Relaxed structures from a DFT study of an adlayer of SiF on Ir(211)

They can include metastable forms and reference structures, such as a clean host or a free molecule. Learned potentials proposed many of the starting structures, and made any amorphous part.

A slab (F6Ir72Si6), relaxed in rev-vdW-DF2 with the first 36 atoms held:
84
Lattice="10.5678 0 0 -2.1136 10.3543 0 0 0 25" pbc="T T F"
Ir 9.511 0.863 6
Ir 7.397 2.589 6
Ir 5.284 4.314 6
Ir 3.17 6.04 6
Ir 1.057 7.766 6
Ir -1.057 9.492 6
Ir 3.523 0 6.788
Ir 1.409 1.726 6.788
Ir -0.705 3.451 6.788
Ir 7.75 5.177 6.788
Ir 5.636 6.903 6.788
Ir 3.523 8.629 6.788
Ir 5.988 0.863 7.575
Ir 3.875 2.589 7.575
Ir 1.761 4.314 7.575
Ir -0.352 6.04 7.575
Ir 8.102 7.766 7.575
Ir 5.988 9.492 7.575
Ir 0 0 8.363
Ir 8.454 1.726 8.363
Ir 6.341 3.451 8.363
Ir 4.227 5.177 8.363
Ir 2.114 6.903 8.363
Ir 0 8.629 8.363
Ir 2.466 0.863 9.151
Ir 0.352 2.589 9.151
Ir 8.806 4.314 9.151
Ir 6.693 6.04 9.151
Ir 4.579 7.766 9.151
Ir 2.466 9.492 9.151
Ir 7.045 0 9.938
Ir 4.932 1.726 9.938
Ir 2.818 3.451 9.938
Ir 0.705 5.177 9.938
Ir -1.409 6.903 9.938
Ir 7.045 8.629 9.938
Ir 9.494 0.842 10.7
Ir 7.383 2.581 10.695
Ir 5.268 4.304 10.692
Ir 3.157 6.023 10.71
Ir 1.05 7.748 10.692
Ir -1.061 9.475 10.695
Ir 3.501 -0.001 11.492
Ir 1.398 1.698 11.508
Ir 9.839 3.435 11.508
Ir 7.753 5.156 11.492
Ir 5.623 6.877 11.482
Ir 3.5 8.61 11.482
Ir 5.976 0.861 12.24
Ir 1.749 4.299 12.234
Ir 8.102 7.752 12.24
Ir 3.873 2.603 12.261
Ir -0.338 6.041 12.261
Ir 5.988 9.491 12.268
Ir 0.017 0.027 13.137
Ir 8.477 1.748 13.135
Ir 6.301 3.491 13.082
Ir 0.047 8.598 13.082
Ir 4.251 5.192 13.155
Ir 2.123 6.929 13.154
Ir 0.374 2.615 13.82
Ir 6.681 6.061 13.8
Ir 4.594 7.783 13.822
Ir 2.489 9.484 13.8
Ir 2.396 0.72 14.074
Ir 8.68 4.217 14.074
Ir 4.936 1.671 14.559
Ir 2.775 3.413 14.572
Ir 0.675 5.128 14.571
Ir 9.105 6.896 14.559
Ir 7.045 8.599 14.579
Ir 4.904 10.35 14.579
Si 9.251 0.543 15.141
Si 2.921 5.734 15.143
Si 7.084 2.525 15.185
Si -1.055 9.173 15.184
Si 3.183 1.705 16.078
Si 9.488 5.185 16.078
F 9.799 1.215 16.492
F 3.42 6.344 16.537
F 7.286 2.828 16.753
F -0.8 9.432 16.752
F 2.955 1.408 17.62
F 9.244 4.902 17.621

A slab (F6Ir72Si6), relaxed in rev-vdW-DF2 with the first 36 atoms held:
84
Lattice="10.5678 0 0 -2.1136 10.3543 0 0 0 25" pbc="T T F"
Ir 9.511 0.863 6
Ir 7.397 2.589 6
Ir 5.284 4.314 6
Ir 3.17 6.04 6
Ir 1.057 7.766 6
Ir -1.057 9.492 6
Ir 3.523 0 6.788
Ir 1.409 1.726 6.788
Ir -0.705 3.451 6.788
Ir 7.75 5.177 6.788
Ir 5.636 6.903 6.788
Ir 3.523 8.629 6.788
Ir 5.988 0.863 7.575
Ir 3.875 2.589 7.575
Ir 1.761 4.314 7.575
Ir -0.352 6.04 7.575
Ir 8.102 7.766 7.575
Ir 5.988 9.492 7.575
Ir 0 0 8.363
Ir 8.454 1.726 8.363
Ir 6.341 3.451 8.363
Ir 4.227 5.177 8.363
Ir 2.114 6.903 8.363
Ir 0 8.629 8.363
Ir 2.466 0.863 9.151
Ir 0.352 2.589 9.151
Ir 8.806 4.314 9.151
Ir 6.693 6.04 9.151
Ir 4.579 7.766 9.151
Ir 2.466 9.492 9.151
Ir 7.045 0 9.938
Ir 4.932 1.726 9.938
Ir 2.818 3.451 9.938
Ir 0.705 5.177 9.938
Ir -1.409 6.903 9.938
Ir 7.045 8.629 9.938
Ir 9.491 0.848 10.7
Ir 7.389 2.578 10.69
Ir 5.273 4.291 10.7
Ir 3.156 6.016 10.691
Ir 1.047 7.754 10.683
Ir -1.077 9.473 10.691
Ir 1.386 1.689 11.49
Ir 9.85 3.434 11.471
Ir 7.736 5.16 11.471
Ir 5.605 6.873 11.49
Ir 3.496 8.62 11.499
Ir 1.406 10.327 11.499
Ir 5.996 0.872 12.247
Ir 3.879 2.577 12.24
Ir 5.976 9.493 12.24
Ir 1.772 4.309 12.26
Ir -0.349 6.044 12.253
Ir 8.095 7.775 12.26
Ir 8.447 1.773 13.138
Ir 6.389 3.453 13.138
Ir 2.154 6.902 13.092
Ir -0.008 8.668 13.092
Ir 0.008 0.066 13.204
Ir 4.29 5.198 13.204
Ir 2.462 0.888 13.818
Ir 0.355 2.63 13.821
Ir 8.816 4.326 13.802
Ir 6.733 6.051 13.821
Ir 4.605 7.767 13.818
Ir 2.325 9.319 14.153
Ir 4.864 1.639 14.56
Ir 2.786 3.401 14.587
Ir 0.685 5.188 14.584
Ir -1.395 6.886 14.584
Ir 7.002 8.587 14.587
Ir 4.86 10.27 14.56
Si 9.093 0.656 15.149
Si 5.165 3.863 15.149
Si 2.946 5.69 15.146
Si -1.354 9.201 15.146
Si 0.899 7.572 15.228
Si 3.144 10.322 16.119
F 9.589 1.28 16.536
F 5.678 4.474 16.536
F 3.484 6.343 16.507
F -0.822 9.859 16.507
F 1.073 7.784 16.818
F 2.939 10.069 17.672

A slab (F8Ir72Si8), relaxed in rev-vdW-DF2 with the first 36 atoms held:
88
Lattice="10.5678 0 0 -2.1136 10.3543 0 0 0 25" pbc="T T F"
Ir 9.511 0.863 6
Ir 7.397 2.589 6
Ir 5.284 4.314 6
Ir 3.17 6.04 6
Ir 1.057 7.766 6
Ir -1.057 9.492 6
Ir 3.523 0 6.788
Ir 1.409 1.726 6.788
Ir -0.705 3.451 6.788
Ir 7.75 5.177 6.788
Ir 5.636 6.903 6.788
Ir 3.523 8.629 6.788
Ir 5.988 0.863 7.575
Ir 3.875 2.589 7.575
Ir 1.761 4.314 7.575
Ir -0.352 6.04 7.575
Ir 8.102 7.766 7.575
Ir 5.988 9.492 7.575
Ir 0 0 8.363
Ir 8.454 1.726 8.363
Ir 6.341 3.451 8.363
Ir 4.227 5.177 8.363
Ir 2.114 6.903 8.363
Ir 0 8.629 8.363
Ir 2.466 0.863 9.151
Ir 0.352 2.589 9.151
Ir 8.806 4.314 9.151
Ir 6.693 6.04 9.151
Ir 4.579 7.766 9.151
Ir 2.466 9.492 9.151
Ir 7.045 0 9.938
Ir 4.932 1.726 9.938
Ir 2.818 3.451 9.938
Ir 0.705 5.177 9.938
Ir -1.409 6.903 9.938
Ir 7.045 8.629 9.938
Ir 9.502 0.848 10.694
Ir 7.389 2.589 10.702
Ir 5.273 4.302 10.684
Ir 3.161 6.025 10.694
Ir 1.048 7.766 10.702
Ir -1.068 9.479 10.683
Ir 1.396 1.72 11.482
Ir 9.853 3.446 11.499
Ir 7.753 5.168 11.508
Ir 5.623 6.897 11.482
Ir 3.512 8.623 11.499
Ir 1.413 10.346 11.508
Ir 5.981 0.861 12.27
Ir 3.886 2.58 12.271
Ir 1.755 4.315 12.252
Ir -0.359 6.038 12.27
Ir 8.113 7.757 12.271
Ir 5.982 9.492 12.252
Ir 0.031 0.007 13.1
Ir 8.49 1.74 13.104
Ir 6.303 3.466 13.092
Ir 4.258 5.185 13.1
Ir 2.149 6.917 13.104
Ir -0.037 8.643 13.092
Ir 2.412 0.817 13.849
Ir 0.373 2.602 13.808
Ir 6.639 5.994 13.849
Ir 4.6 7.779 13.808
Ir 8.725 4.202 14.027
Ir 2.384 9.379 14.026
Ir 7.114 0.028 14.627
Ir 2.802 3.441 14.563
Ir 0.773 5.205 14.627
Ir 7.029 8.618 14.564
Ir 4.929 1.689 14.678
Ir 9.156 6.866 14.678
Si 0.825 7.74 15.15
Si 9.428 0.509 15.151
Si 7.166 2.563 15.15
Si 3.087 5.686 15.151
Si 2.971 1.683 15.994
Si 7.198 6.861 15.994
Si -0.991 4.971 16.064
Si 3.237 10.148 16.064
F 9.939 1.157 16.53
F 3.598 6.334 16.53
F 7.359 2.82 16.732
F 1.019 7.997 16.731
F 2.573 1.222 17.465
F 6.8 6.4 17.465
F 9.357 4.662 17.605
F 3.016 9.839 17.605

A slab (F8Ir72Si8), relaxed in rev-vdW-DF2 with the first 36 atoms held:
88
Lattice="10.5678 0 0 -2.1136 10.3543 0 0 0 25" pbc="T T F"
Ir 9.511 0.863 6
Ir 7.397 2.589 6
Ir 5.284 4.314 6
Ir 3.17 6.04 6
Ir 1.057 7.766 6
Ir -1.057 9.492 6
Ir 3.523 0 6.788
Ir 1.409 1.726 6.788
Ir -0.705 3.451 6.788
Ir 7.75 5.177 6.788
Ir 5.636 6.903 6.788
Ir 3.523 8.629 6.788
Ir 5.988 0.863 7.575
Ir 3.875 2.589 7.575
Ir 1.761 4.314 7.575
Ir -0.352 6.04 7.575
Ir 8.102 7.766 7.575
Ir 5.988 9.492 7.575
Ir 0 0 8.363
Ir 8.454 1.726 8.363
Ir 6.341 3.451 8.363
Ir 4.227 5.177 8.363
Ir 2.114 6.903 8.363
Ir 0 8.629 8.363
Ir 2.466 0.863 9.151
Ir 0.352 2.589 9.151
Ir 8.806 4.314 9.151
Ir 6.693 6.04 9.151
Ir 4.579 7.766 9.151
Ir 2.466 9.492 9.151
Ir 7.045 0 9.938
Ir 4.932 1.726 9.938
Ir 2.818 3.451 9.938
Ir 0.705 5.177 9.938
Ir -1.409 6.903 9.938
Ir 7.045 8.629 9.938
Ir 9.499 0.853 10.688
Ir 7.382 2.587 10.694
Ir 5.269 4.306 10.691
Ir 3.167 6.039 10.702
Ir 1.055 7.756 10.689
Ir -1.052 9.474 10.681
Ir 3.505 0.002 11.507
Ir 1.414 1.717 11.503
Ir 9.85 3.449 11.514
Ir 7.745 5.163 11.505
Ir 5.628 6.894 11.499
Ir 3.525 8.623 11.501
Ir 1.75 4.299 12.215
Ir 8.097 7.76 12.248
Ir 5.972 0.852 12.278
Ir 3.878 2.591 12.266
Ir -0.337 6.04 12.257
Ir 5.98 9.486 12.288
Ir 0.012 0.029 12.998
Ir 8.444 1.737 13.073
Ir 6.301 3.474 13.095
Ir 4.26 5.171 13.117
Ir 2.104 6.914 13.122
Ir 0.028 8.599 13.078
Ir 6.711 6.07 13.806
Ir 2.434 9.436 13.829
Ir 0.333 2.563 13.874
Ir 4.544 7.679 13.947
Ir 2.32 0.696 14.14
Ir 8.679 4.199 14.106
Ir 2.765 3.447 14.54
Ir 0.685 5.114 14.552
Ir 9.146 6.867 14.559
Ir 4.895 1.729 14.675
Ir 7.242 8.699 14.655
Ir 7.134 0.06 14.764
Si 9.48 0.753 15.105
Si 2.948 5.781 15.137
Si 7.114 2.619 15.221
Si -0.953 9.136 15.286
Si 5.432 8.387 16.008
Si 3.024 10.146 15.961
Si 2.995 1.83 16.11
Si -1.037 5.162 16.089
F 9.856 1.198 16.608
F 3.241 6.19 16.664
F 7.216 2.924 16.801
F -0.529 9.223 16.838
F 2.643 9.694 17.439
F 5.207 8.018 17.536
F 9.301 4.898 17.637
F 2.706 1.587 17.652

A slab (F8Ir72Si8), relaxed in rev-vdW-DF2 with the first 36 atoms held:
88
Lattice="10.5678 0 0 -2.1136 10.3543 0 0 0 25" pbc="T T F"
Ir 9.511 0.863 6
Ir 7.397 2.589 6
Ir 5.284 4.314 6
Ir 3.17 6.04 6
Ir 1.057 7.766 6
Ir -1.057 9.492 6
Ir 3.523 0 6.788
Ir 1.409 1.726 6.788
Ir -0.705 3.451 6.788
Ir 7.75 5.177 6.788
Ir 5.636 6.903 6.788
Ir 3.523 8.629 6.788
Ir 5.988 0.863 7.575
Ir 3.875 2.589 7.575
Ir 1.761 4.314 7.575
Ir -0.352 6.04 7.575
Ir 8.102 7.766 7.575
Ir 5.988 9.492 7.575
Ir 0 0 8.363
Ir 8.454 1.726 8.363
Ir 6.341 3.451 8.363
Ir 4.227 5.177 8.363
Ir 2.114 6.903 8.363
Ir 0 8.629 8.363
Ir 2.466 0.863 9.151
Ir 0.352 2.589 9.151
Ir 8.806 4.314 9.151
Ir 6.693 6.04 9.151
Ir 4.579 7.766 9.151
Ir 2.466 9.492 9.151
Ir 7.045 0 9.938
Ir 4.932 1.726 9.938
Ir 2.818 3.451 9.938
Ir 0.705 5.177 9.938
Ir -1.409 6.903 9.938
Ir 7.045 8.629 9.938
Ir 9.501 0.844 10.681
Ir 7.391 2.581 10.686
Ir 5.27 4.303 10.696
Ir 3.153 6.029 10.696
Ir 1.054 7.761 10.68
Ir -1.054 9.475 10.688
Ir 3.511 0.008 11.514
Ir 1.398 1.704 11.511
Ir 9.855 3.446 11.498
Ir 7.754 5.155 11.498
Ir 5.616 6.882 11.495
Ir 3.511 8.623 11.486
Ir 1.755 4.301 12.243
Ir -0.341 6.042 12.247
Ir 8.106 7.762 12.233
Ir 5.972 0.867 12.269
Ir 3.864 2.582 12.278
Ir 5.987 9.497 12.268
Ir 0.003 0.023 13.076
Ir 8.465 1.758 13.072
Ir 6.322 3.473 13.11
Ir 2.114 6.922 13.121
Ir 0.043 8.597 13.076
Ir 4.24 5.245 13.173
Ir 0.338 2.587 13.829
Ir 6.7 6.088 13.831
Ir 4.625 7.802 13.818
Ir 2.448 9.432 13.848
Ir 2.35 0.724 14.048
Ir 8.674 4.192 14.129
Ir 2.771 3.472 14.648
Ir 0.623 5.114 14.559
Ir 9.11 6.872 14.551
Ir 7.106 8.619 14.589
Ir 7.132 0.024 14.656
Ir 4.942 1.722 14.784
Si 9.395 0.57 15.146
Si 5.046 4.113 15.105
Si 7.302 2.451 15.22
Si 2.739 5.858 15.163
Si -1.014 9.134 15.194
Si 3.176 10.015 15.987
Si 2.931 1.691 16.088
Si 9.474 5.199 16.111
F 9.95 1.155 16.538
F 5.52 4.73 16.508
F 3.239 6.526 16.53
F 7.503 2.651 16.809
F -0.665 9.315 16.757
F 2.813 9.566 17.468
F 2.661 1.411 17.626
F 9.254 4.944 17.661

A slab (F8Ir72Si8), relaxed in rev-vdW-DF2 with the first 36 atoms held:
88
Lattice="10.5678 0 0 -2.1136 10.3543 0 0 0 25" pbc="T T F"
Ir 9.511 0.863 6
Ir 7.397 2.589 6
Ir 5.284 4.314 6
Ir 3.17 6.04 6
Ir 1.057 7.766 6
Ir -1.057 9.492 6
Ir 3.523 0 6.788
Ir 1.409 1.726 6.788
Ir -0.705 3.451 6.788
Ir 7.75 5.177 6.788
Ir 5.636 6.903 6.788
Ir 3.523 8.629 6.788
Ir 5.988 0.863 7.575
Ir 3.875 2.589 7.575
Ir 1.761 4.314 7.575
Ir -0.352 6.04 7.575
Ir 8.102 7.766 7.575
Ir 5.988 9.492 7.575
Ir 0 0 8.363
Ir 8.454 1.726 8.363
Ir 6.341 3.451 8.363
Ir 4.227 5.177 8.363
Ir 2.114 6.903 8.363
Ir 0 8.629 8.363
Ir 2.466 0.863 9.151
Ir 0.352 2.589 9.151
Ir 8.806 4.314 9.151
Ir 6.693 6.04 9.151
Ir 4.579 7.766 9.151
Ir 2.466 9.492 9.151
Ir 7.045 0 9.938
Ir 4.932 1.726 9.938
Ir 2.818 3.451 9.938
Ir 0.705 5.177 9.938
Ir -1.409 6.903 9.938
Ir 7.045 8.629 9.938
Ir 9.499 0.854 10.7
Ir 7.386 2.574 10.687
Ir 5.278 4.301 10.7
Ir 3.16 6.038 10.689
Ir 1.046 7.753 10.68
Ir -1.057 9.481 10.689
Ir 1.411 1.717 11.501
Ir 9.858 3.435 11.494
Ir 7.734 5.168 11.494
Ir 5.627 6.903 11.501
Ir 3.522 8.619 11.502
Ir 1.4 10.352 11.502
Ir 1.764 4.305 12.242
Ir 8.092 7.766 12.242
Ir 5.981 0.853 12.29
Ir 3.871 2.578 12.278
Ir -0.348 6.045 12.269
Ir 5.979 9.486 12.278
Ir -0.001 0.046 13.062
Ir 8.428 1.749 13.119
Ir 6.369 3.43 13.119
Ir 4.272 5.186 13.06
Ir 2.091 6.922 13.072
Ir 0.023 8.611 13.072
Ir 0.362 2.607 13.829
Ir 6.708 6.052 13.829
Ir 2.422 9.438 13.842
Ir 8.771 4.27 13.863
Ir 2.349 0.742 14.028
Ir 4.483 7.626 14.029
Ir 2.832 3.598 14.642
Ir 0.705 5.163 14.559
Ir 9.144 6.9 14.559
Ir 7.184 8.669 14.642
Ir 4.876 1.722 14.697
Ir 4.938 10.298 14.697
Si 9.266 0.749 15.105
Si 5.224 4.053 15.106
Si 2.867 6.017 15.215
Si -1.02 9.189 15.214
Si 2.869 1.795 16.041
Si 9.445 5.095 15.981
Si 5.411 8.347 16.041
Si 3.04 10.195 16.008
F 9.765 1.274 16.541
F 5.639 4.642 16.544
F 2.982 6.423 16.77
F -0.645 9.385 16.769
F 9.095 4.664 17.471
F 2.629 9.691 17.461
F 2.595 1.528 17.581
F 5.205 8.025 17.581

A slab (F10Ir72Si10), relaxed in rev-vdW-DF2 with the first 36 atoms held:
92
Lattice="10.5678 0 0 -2.1136 10.3543 0 0 0 25" pbc="T T F"
Ir 9.511 0.863 6
Ir 7.397 2.589 6
Ir 5.284 4.314 6
Ir 3.17 6.04 6
Ir 1.057 7.766 6
Ir -1.057 9.492 6
Ir 3.523 0 6.788
Ir 1.409 1.726 6.788
Ir -0.705 3.451 6.788
Ir 7.75 5.177 6.788
Ir 5.636 6.903 6.788
Ir 3.523 8.629 6.788
Ir 5.988 0.863 7.575
Ir 3.875 2.589 7.575
Ir 1.761 4.314 7.575
Ir -0.352 6.04 7.575
Ir 8.102 7.766 7.575
Ir 5.988 9.492 7.575
Ir 0 0 8.363
Ir 8.454 1.726 8.363
Ir 6.341 3.451 8.363
Ir 4.227 5.177 8.363
Ir 2.114 6.903 8.363
Ir 0 8.629 8.363
Ir 2.466 0.863 9.151
Ir 0.352 2.589 9.151
Ir 8.806 4.314 9.151
Ir 6.693 6.04 9.151
Ir 4.579 7.766 9.151
Ir 2.466 9.492 9.151
Ir 7.045 0 9.938
Ir 4.932 1.726 9.938
Ir 2.818 3.451 9.938
Ir 0.705 5.177 9.938
Ir -1.409 6.903 9.938
Ir 7.045 8.629 9.938
Ir 9.506 0.857 10.668
Ir 7.405 2.584 10.669
Ir 5.285 4.311 10.673
Ir 3.168 6.031 10.678
Ir 1.044 7.756 10.688
Ir -1.068 9.495 10.688
Ir 1.411 1.72 11.505
Ir 9.852 3.458 11.505
Ir 7.759 5.183 11.522
Ir 5.631 6.903 11.528
Ir 3.517 8.622 11.509
Ir 1.402 10.353 11.51
Ir 5.982 0.866 12.224
Ir 6 9.487 12.242
Ir 3.874 2.581 12.27
Ir 1.756 4.302 12.269
Ir -0.366 6.035 12.287
Ir 8.086 7.752 12.268
Ir 8.491 1.7 13.046
Ir 6.346 3.468 12.985
Ir 4.206 5.182 13.037
Ir 10.54 0.014 13.082
Ir 2.107 6.918 13.068
Ir 0.002 8.65 13.072
Ir 0.333 2.554 13.824
Ir 2.457 9.501 13.855
Ir 6.581 5.904 14.023
Ir 2.381 0.76 14.053
Ir 8.694 4.146 14.058
Ir 4.438 7.644 14.12
Ir 4.917 10.341 14.51
Ir 5.12 1.778 14.624
Ir 7.003 8.638 14.643
Ir 2.968 3.486 14.766
Ir 0.796 5.229 14.763
Ir -1.364 6.998 14.751
Si 0.932 7.695 15.102
Si 7.522 2.218 15.237
Si 5.331 4.138 15.206
Si -1.359 9.551 15.192
Si 3.122 5.916 15.261
Si 0.997 3.164 15.956
Si 3.381 1.444 16.053
Si 9.443 5.071 16.072
Si 7.254 6.842 16.061
Si 5.099 8.759 16.102
F 1.305 8.202 16.587
F 7.967 2.289 16.784
F 5.642 4.288 16.788
F 3.348 6.125 16.849
F -1.281 9.892 16.765
F 0.64 2.703 17.438
F 3.183 1.089 17.586
F 9.177 4.78 17.611
F 6.96 6.588 17.6
F 4.795 8.557 17.645

A slab (F10Ir72Si10), relaxed in rev-vdW-DF2 with the first 36 atoms held:
92
Lattice="10.5678 0 0 -2.1136 10.3543 0 0 0 25" pbc="T T F"
Ir 9.511 0.863 6
Ir 7.397 2.589 6
Ir 5.284 4.314 6
Ir 3.17 6.04 6
Ir 1.057 7.766 6
Ir -1.057 9.492 6
Ir 3.523 0 6.788
Ir 1.409 1.726 6.788
Ir -0.705 3.451 6.788
Ir 7.75 5.177 6.788
Ir 5.636 6.903 6.788
Ir 3.523 8.629 6.788
Ir 5.988 0.863 7.575
Ir 3.875 2.589 7.575
Ir 1.761 4.314 7.575
Ir -0.352 6.04 7.575
Ir 8.102 7.766 7.575
Ir 5.988 9.492 7.575
Ir 0 0 8.363
Ir 8.454 1.726 8.363
Ir 6.341 3.451 8.363
Ir 4.227 5.177 8.363
Ir 2.114 6.903 8.363
Ir 0 8.629 8.363
Ir 2.466 0.863 9.151
Ir 0.352 2.589 9.151
Ir 8.806 4.314 9.151
Ir 6.693 6.04 9.151
Ir 4.579 7.766 9.151
Ir 2.466 9.492 9.151
Ir 7.045 0 9.938
Ir 4.932 1.726 9.938
Ir 2.818 3.451 9.938
Ir 0.705 5.177 9.938
Ir -1.409 6.903 9.938
Ir 7.045 8.629 9.938
Ir 9.498 0.847 10.671
Ir 7.394 2.586 10.678
Ir 5.282 4.31 10.678
Ir 3.157 6.024 10.671
Ir 1.053 7.763 10.678
Ir -1.058 9.487 10.678
Ir 1.405 1.718 11.499
Ir 9.856 3.446 11.498
Ir 7.748 5.175 11.529
Ir 5.632 6.895 11.499
Ir 3.516 8.623 11.499
Ir 1.408 10.353 11.529
Ir 1.76 4.312 12.249
Ir 5.987 9.49 12.249
Ir 5.973 0.862 12.259
Ir 3.878 2.573 12.26
Ir -0.368 6.039 12.26
Ir 8.105 7.75 12.26
Ir 0.009 0.038 13.088
Ir 8.489 1.742 13.087
Ir 6.339 3.45 13.068
Ir 4.236 5.215 13.088
Ir 2.149 6.918 13.088
Ir -0.001 8.627 13.068
Ir 0.372 2.613 13.804
Ir 4.599 7.79 13.804
Ir 2.39 9.371 14.05
Ir 2.363 0.764 14.052
Ir 8.73 4.193 14.053
Ir 6.59 5.941 14.051
Ir 7.059 0.013 14.626
Ir 2.828 3.467 14.626
Ir 0.717 5.189 14.626
Ir 7.055 8.644 14.626
Ir 4.95 1.749 14.749
Ir -1.391 6.926 14.749
Si 9.29 0.591 15.134
Si 2.946 5.766 15.135
Si 7.296 2.454 15.157
Si 5.175 4.191 15.157
Si 0.957 7.633 15.155
Si -1.167 9.365 15.157
Si 2.965 1.724 16.097
Si 9.549 4.975 16.096
Si 7.191 6.901 16.096
Si 3.208 10.152 16.096
F 9.848 1.275 16.477
F 3.506 6.452 16.477
F 7.502 2.665 16.745
F 5.339 4.433 16.745
F 1.163 7.842 16.744
F -1.001 9.61 16.745
F 2.701 1.445 17.636
F 9.327 4.661 17.635
F 6.927 6.621 17.635
F 2.985 9.836 17.634

A slab (F10Ir72Si10), relaxed in rev-vdW-DF2 with the first 36 atoms held:
92
Lattice="10.5678 0 0 -2.1136 10.3543 0 0 0 25" pbc="T T F"
Ir 9.511 0.863 6
Ir 7.397 2.589 6
Ir 5.284 4.314 6
Ir 3.17 6.04 6
Ir 1.057 7.766 6
Ir -1.057 9.492 6
Ir 3.523 0 6.788
Ir 1.409 1.726 6.788
Ir -0.705 3.451 6.788
Ir 7.75 5.177 6.788
Ir 5.636 6.903 6.788
Ir 3.523 8.629 6.788
Ir 5.988 0.863 7.575
Ir 3.875 2.589 7.575
Ir 1.761 4.314 7.575
Ir -0.352 6.04 7.575
Ir 8.102 7.766 7.575
Ir 5.988 9.492 7.575
Ir 0 0 8.363
Ir 8.454 1.726 8.363
Ir 6.341 3.451 8.363
Ir 4.227 5.177 8.363
Ir 2.114 6.903 8.363
Ir 0 8.629 8.363
Ir 2.466 0.863 9.151
Ir 0.352 2.589 9.151
Ir 8.806 4.314 9.151
Ir 6.693 6.04 9.151
Ir 4.579 7.766 9.151
Ir 2.466 9.492 9.151
Ir 7.045 0 9.938
Ir 4.932 1.726 9.938
Ir 2.818 3.451 9.938
Ir 0.705 5.177 9.938
Ir -1.409 6.903 9.938
Ir 7.045 8.629 9.938
Ir 9.507 0.848 10.691
Ir 7.397 2.581 10.688
Ir 5.281 4.308 10.664
Ir 3.164 6.041 10.662
Ir 1.049 7.772 10.677
Ir -1.063 9.484 10.673
Ir 1.399 1.722 11.493
Ir 9.86 3.442 11.512
Ir 7.745 5.175 11.525
Ir 5.638 6.906 11.517
Ir 3.529 8.631 11.526
Ir 1.42 10.343 11.513
Ir 5.985 0.848 12.276
Ir 3.878 2.584 12.261
Ir 1.76 4.324 12.26
Ir -0.362 6.043 12.251
Ir 8.092 7.756 12.264
Ir 5.979 9.475 12.267
Ir 6.356 3.43 13.042
Ir 4.255 5.17 12.964
Ir 2.104 6.925 12.981
Ir 8.505 1.709 13.122
Ir -0.049 8.656 13.069
Ir -2.08 10.348 13.1
Ir 2.433 0.853 13.838
Ir 0.405 2.614 13.833
Ir 8.76 4.194 14.009
Ir 2.33 9.363 14.044
Ir 6.566 5.864 14.099
Ir 4.421 7.575 14.066
Ir 2.879 3.652 14.648
Ir 0.804 5.298 14.615
Ir 9.157 6.864 14.627
Ir 7.061 0.048 14.73
Ir 4.943 1.84 14.74
Ir 7.025 8.587 14.654
Si 9.511 0.524 15.112
Si 7.34 2.466 15.154
Si 0.736 7.835 15.192
Si 5.168 4.248 15.267
Si 2.988 5.998 15.311
Si 2.775 1.776 15.943
Si -0.924 4.925 16.036
Si 7.426 6.816 16.112
Si 5.172 8.507 16.065
Si 3 10.326 16.075
F 9.956 1.063 16.558
F 7.579 2.696 16.735
F 0.755 8.177 16.768
F 5.33 4.479 16.86
F 3.084 6.34 16.888
F 2.422 1.369 17.441
F 9.447 4.627 17.581
F 4.984 8.23 17.618
F 2.75 10.015 17.612
F 7.205 6.487 17.65

A slab (F10Ir72Si10), relaxed in rev-vdW-DF2 with the first 36 atoms held:
92
Lattice="10.5678 0 0 -2.1136 10.3543 0 0 0 25" pbc="T T F"
Ir 9.511 0.863 6
Ir 7.397 2.589 6
Ir 5.284 4.314 6
Ir 3.17 6.04 6
Ir 1.057 7.766 6
Ir -1.057 9.492 6
Ir 3.523 0 6.788
Ir 1.409 1.726 6.788
Ir -0.705 3.451 6.788
Ir 7.75 5.177 6.788
Ir 5.636 6.903 6.788
Ir 3.523 8.629 6.788
Ir 5.988 0.863 7.575
Ir 3.875 2.589 7.575
Ir 1.761 4.314 7.575
Ir -0.352 6.04 7.575
Ir 8.102 7.766 7.575
Ir 5.988 9.492 7.575
Ir 0 0 8.363
Ir 8.454 1.726 8.363
Ir 6.341 3.451 8.363
Ir 4.227 5.177 8.363
Ir 2.114 6.903 8.363
Ir 0 8.629 8.363
Ir 2.466 0.863 9.151
Ir 0.352 2.589 9.151
Ir 8.806 4.314 9.151
Ir 6.693 6.04 9.151
Ir 4.579 7.766 9.151
Ir 2.466 9.492 9.151
Ir 7.045 0 9.938
Ir 4.932 1.726 9.938
Ir 2.818 3.451 9.938
Ir 0.705 5.177 9.938
Ir -1.409 6.903 9.938
Ir 7.045 8.629 9.938
Ir 9.501 0.851 10.679
Ir 7.386 2.59 10.682
Ir 5.279 4.32 10.681
Ir 3.168 6.037 10.658
Ir 1.063 7.762 10.681
Ir -1.053 9.48 10.682
Ir 3.527 0 11.53
Ir 1.404 1.716 11.512
Ir 9.855 3.445 11.512
Ir 7.749 5.182 11.53
Ir 5.646 6.9 11.499
Ir 3.517 8.637 11.499
Ir 3.877 2.582 12.247
Ir 1.76 4.313 12.209
Ir -0.359 6.041 12.246
Ir 5.968 0.86 12.286
Ir 8.103 7.745 12.286
Ir 5.983 9.484 12.273
Ir 8.45 1.725 13.048
Ir 4.207 5.203 13.045
Ir 2.144 6.888 13.046
Ir -2.113 10.349 13.05
Ir 6.341 3.456 13.052
Ir 0.005 8.629 13.053
Ir 4.555 7.736 13.814
Ir 0.318 2.546 13.885
Ir 6.581 5.928 14.048
Ir 2.379 9.36 14.048
Ir 2.364 0.763 14.051
Ir 8.729 4.193 14.052
Ir 2.766 3.499 14.523
Ir 0.76 5.136 14.523
Ir 7.093 0.117 14.772
Ir 4.924 1.885 14.756
Ir -1.253 6.927 14.756
Ir 7.149 8.699 14.772
Si 9.452 0.791 15.126
Si 7.243 2.579 15.209
Si 4.933 4.418 15.197
Si 1.228 7.444 15.198
Si -1.036 9.338 15.207
Si 5.123 8.433 15.945
Si 2.862 1.841 16.064
Si -0.883 4.9 16.066
Si 7.42 6.753 16.076
Si 3.018 10.348 16.076
F 9.804 1.22 16.644
F 7.362 2.911 16.788
F 4.921 4.806 16.761
F 1.612 7.508 16.761
F -0.732 9.522 16.786
F 4.752 7.977 17.425
F 2.558 1.63 17.605
F 9.541 4.56 17.607
F 7.185 6.394 17.606
F 2.715 10.046 17.606
